Relaxed surfaces of NbTi3C4 (Pm-3m)

Miller indices refer to the conventional cell with roughly a = 4.4 Å. A slab's termination, or an adsorbate's site, needn't be the most stable one. Unless it was free, the lattice is the bulk crystal's, which may come from another functional.

A (100) slab with OH added as an adsorbate (16 C, 1 H, 4 Nb, 1 O and 12 Ti atoms), relaxed in r2SCAN with the first 16 atoms held:
34
Lattice="4.3714 4.3714 0 -4.3714 4.3714 0 0 0 21.3371" pbc="T T F"
C 0 0 6.102
C -2.186 2.186 6.147
C 2.186 2.186 6.147
C 0 4.371 6.102
Ti 0 2.186 6.229
Ti -2.186 4.371 6.229
Ti 2.186 4.371 6.229
Ti 0 6.557 6.229
Nb 0 0 8.326
Ti -2.186 2.186 8.326
C 0 2.186 8.326
Ti 2.186 2.186 8.326
C -2.186 4.371 8.326
Nb 0 4.371 8.326
C 2.186 4.371 8.326
C 0 6.557 8.326
C 0 -0.001 10.538
Ti 0.028 2.185 10.496
C 2.186 2.187 10.476
Ti 2.186 4.339 10.495
Ti -2.186 4.399 10.492
C 0 4.371 10.538
Ti -0.028 6.557 10.496
C 2.186 6.556 10.498
Nb -4.369 4.371 12.595
Nb -0.002 4.371 12.595
Ti 2.186 6.556 12.562
C -0.028 2.186 12.709
C -2.186 4.354 12.717
C 2.186 4.392 12.725
C 0.028 6.557 12.709
Ti -2.186 6.555 12.963
O 2.186 2.189 14.803
H 2.186 2.943 15.394

A (100) slab with OH added as an adsorbate (16 C, 1 H, 4 Nb, 1 O and 12 Ti atoms), relaxed in r2SCAN with the first 16 atoms held:
34
Lattice="4.3714 4.3714 0 -4.3714 4.3714 0 0 0 21.3371" pbc="T T F"
C 0 0 6.102
C -2.186 2.186 6.147
C 2.186 2.186 6.147
C 0 4.371 6.102
Ti 0 2.186 6.229
Ti -2.186 4.371 6.229
Ti 2.186 4.371 6.229
Ti 0 6.557 6.229
Nb 0 0 8.326
Ti -2.186 2.186 8.326
C 0 2.186 8.326
Ti 2.186 2.186 8.326
C -2.186 4.371 8.326
Nb 0 4.371 8.326
C 2.186 4.371 8.326
C 0 6.557 8.326
Ti 0 2.15 10.495
Ti -2.216 4.37 10.493
C 0 4.369 10.521
Ti 2.216 4.37 10.493
C -2.186 6.556 10.519
Ti 0 6.589 10.489
C 2.186 6.556 10.519
C 0 8.742 10.535
Ti -2.187 2.186 12.582
Nb 0 4.369 12.56
Ti -2.185 6.557 12.582
C 0 2.2 12.724
C -2.167 4.37 12.702
C 2.167 4.37 12.702
C 0 6.549 12.722
Nb 0 8.737 12.916
O -0.001 0.028 14.857
H -0.006 0.792 15.435

A (100) slab (16 C, 4 Nb and 12 Ti atoms), relaxed in r2SCAN with the first 16 atoms held:
32
Lattice="4.3714 4.3714 0 -4.3714 4.3714 0 0 0 21.3371" pbc="T T F"
C 0 0 6.102
C -2.186 2.186 6.147
C 2.186 2.186 6.147
C 0 4.371 6.102
Ti 0 2.186 6.229
Ti -2.186 4.371 6.229
Ti 2.186 4.371 6.229
Ti 0 6.557 6.229
Nb 0 0 8.326
Ti -2.186 2.186 8.326
C 0 2.186 8.326
Ti 2.186 2.186 8.326
C -2.186 4.371 8.326
Nb 0 4.371 8.326
C 2.186 4.371 8.326
C 0 6.557 8.326
C 0 0 10.538
C -2.186 2.186 10.52
Ti 0 2.186 10.479
C 2.186 2.185 10.521
Ti -2.186 4.371 10.479
C 0 4.371 10.538
Ti 2.186 4.371 10.478
Ti 0 6.557 10.479
Nb 0 0 12.59
Ti -2.186 2.185 12.585
Ti 2.186 2.186 12.584
Nb 0 4.371 12.59
C 0 2.186 12.728
C -2.186 4.371 12.729
C 2.186 4.371 12.728
C 0 6.557 12.728
